Relaxed structures: Rb3CrO8

In Rb3CrO8, one Cr atom in 4 was replaced by Mn or Mo. All runs used one cell of 48 atoms, in which the atoms and the lattice relaxed.

Rb3CrO8 (I-42m), spin-polarized, relaxed in HSE06:
{"group": "I-42m", "cell": {"a": 7.005, "c": 7.954}, "sites": [["Cr", "2b", 0, 0, 0.5], ["O", "8i", 0.1284, 0.1284, 0.6702], ["O", "8i", 0.1953, 0.1953, 0.5139], ["Rb", "2a", 0, 0, 0], ["Rb", "4d", 0, 0.5, 0.25]]}

Rb3CrO8 (I-42m), spin-polarized, relaxed in r2SCAN:
{"group": "I-42m", "cell": {"a": 6.981, "c": 7.788}, "sites": [["Cr", "2b", 0, 0, 0.5], ["O", "8i", 0.1287, 0.1287, 0.6756], ["O", "8i", 0.1974, 0.1974, 0.5137], ["Rb", "2a", 0, 0, 0], ["Rb", "4d", 0, 0.5, 0.25]]}

Mn substituting for Cr in Rb3CrO8 (I-42m), 1 in 4, spin-polarized, relaxed in HSE06:
{"group": "I-4m2", "cell": {"a": 9.937, "c": 15.918}, "sites": [["Cr", "2a", 0, 0, 0], ["Cr", "2c", 0, 0.5, 0.25], ["Cr", "2d", 0, 0.5, 0.75], ["Mn", "2b", 0, 0, 0.5], ["O", "8i", 0, 0.1281, 0.915], ["O", "8i", 0, 0.1292, 0.4145], ["O", "8i", 0, 0.1947, 0.9932], ["O", "8i", 0, 0.21, 0.4854], ["O", "8i", 0, 0.3051, 0.2434], ["O", "8i", 0, 0.3051, 0.7432], ["O", "8i", 0, 0.3715, 0.1652], ["O", "8i", 0, 0.3717, 0.665], ["Rb", "4e", 0, 0, 0.2484], ["Rb", "4f", 0, 0.5, 0.0005], ["Rb", "16j", 0.2491, 0.2493, 0.875]]}

Mn substituting for Cr in Rb3CrO8 (I-42m), 1 in 4, spin-polarized, relaxed in PBEsol (doubtful):
{"group": "I-4m2", "cell": {"a": 9.816, "c": 15.53}, "sites": [["Cr", "2a", 0, 0, 0], ["Cr", "2c", 0, 0.5, 0.25], ["Cr", "2d", 0, 0.5, 0.75], ["Mn", "2b", 0, 0, 0.5], ["O", "8i", 0, 0.128, 0.4128], ["O", "8i", 0, 0.1291, 0.9117], ["O", "8i", 0, 0.198, 0.9926], ["O", "8i", 0, 0.198, 0.492], ["O", "8i", 0, 0.302, 0.7426], ["O", "8i", 0, 0.3021, 0.2427], ["O", "8i", 0, 0.3708, 0.1618], ["O", "8i", 0, 0.371, 0.6617], ["Rb", "4e", 0, 0, 0.2499], ["Rb", "4f", 0, 0.5, 0.5], ["Rb", "16j", 0.2497, 0.25, 0.6248]]}

Mn substituting for Cr in Rb3CrO8 (I-42m), 1 in 4, spin-polarized, relaxed in r2SCAN:
{"group": "I-4m2", "cell": {"a": 9.892, "c": 15.588}, "sites": [["Cr", "2a", 0, 0, 0], ["Cr", "2c", 0, 0.5, 0.25], ["Cr", "2d", 0, 0.5, 0.75], ["Mn", "2b", 0, 0, 0.5], ["O", "8i", 0, 0.1267, 0.4129], ["O", "8i", 0, 0.1288, 0.9123], ["O", "8i", 0, 0.197, 0.9933], ["O", "8i", 0, 0.2104, 0.4861], ["O", "8i", 0, 0.3028, 0.7432], ["O", "8i", 0, 0.3028, 0.2435], ["O", "8i", 0, 0.3709, 0.1625], ["O", "8i", 0, 0.3713, 0.6623], ["Rb", "4e", 0, 0, 0.2484], ["Rb", "4f", 0, 0.5, 0.0002], ["Rb", "16j", 0.2498, 0.2499, 0.8752]]}

Mo substituting for Cr in Rb3CrO8 (I-42m), 1 in 4, spin-polarized, relaxed in HSE06:
{"group": "I-4m2", "cell": {"a": 9.941, "c": 16.004}, "sites": [["Cr", "2a", 0, 0, 0], ["Cr", "2c", 0, 0.5, 0.25], ["Cr", "2d", 0, 0.5, 0.75], ["Mo", "2b", 0, 0, 0.5], ["O", "8i", 0, 0.128, 0.9154], ["O", "8i", 0, 0.1335, 0.4101], ["O", "8i", 0, 0.1946, 0.9931], ["O", "8i", 0, 0.2052, 0.4883], ["O", "8i", 0, 0.3051, 0.2429], ["O", "8i", 0, 0.3052, 0.7433], ["O", "8i", 0, 0.3716, 0.6655], ["O", "8i", 0, 0.3722, 0.1653], ["Rb", "4e", 0, 0, 0.2477], ["Rb", "4f", 0, 0.5, 0.0007], ["Rb", "16j", 0.2479, 0.2485, 0.1261]]}

Mo substituting for Cr in Rb3CrO8 (I-42m), 1 in 4, spin-polarized, relaxed in PBEsol:
{"group": "I-4m2", "cell": {"a": 9.856, "c": 15.625}, "sites": [["Cr", "2a", 0, 0, 0], ["Cr", "2c", 0, 0.5, 0.25], ["Cr", "2d", 0, 0.5, 0.75], ["Mo", "2b", 0, 0, 0.5], ["O", "8i", 0, 0.1285, 0.9122], ["O", "8i", 0, 0.1348, 0.407], ["O", "8i", 0, 0.1971, 0.9926], ["O", "8i", 0, 0.2078, 0.4879], ["O", "8i", 0, 0.3026, 0.2424], ["O", "8i", 0, 0.3027, 0.7427], ["O", "8i", 0, 0.371, 0.6622], ["O", "8i", 0, 0.3717, 0.1621], ["Rb", "4e", 0, 0, 0.248], ["Rb", "4f", 0, 0.5, 0.0005], ["Rb", "16j", 0.2479, 0.2484, 0.1261]]}

Mo substituting for Cr in Rb3CrO8 (I-42m), 1 in 4, spin-polarized, relaxed in r2SCAN:
{"group": "I-4m2", "cell": {"a": 9.911, "c": 15.652}, "sites": [["Cr", "2a", 0, 0, 0], ["Cr", "2c", 0, 0.5, 0.25], ["Cr", "2d", 0, 0.5, 0.75], ["Mo", "2b", 0, 0, 0.5], ["O", "8i", 0, 0.1283, 0.9126], ["O", "8i", 0, 0.1343, 0.4072], ["O", "8i", 0, 0.1967, 0.9932], ["O", "8i", 0, 0.2073, 0.4884], ["O", "8i", 0, 0.3031, 0.2429], ["O", "8i", 0, 0.3032, 0.7433], ["O", "8i", 0, 0.3713, 0.6626], ["O", "8i", 0, 0.3719, 0.1625], ["Rb", "4e", 0, 0, 0.2478], ["Rb", "4f", 0, 0.5, 0.0003], ["Rb", "16j", 0.2479, 0.2484, 0.1261]]}
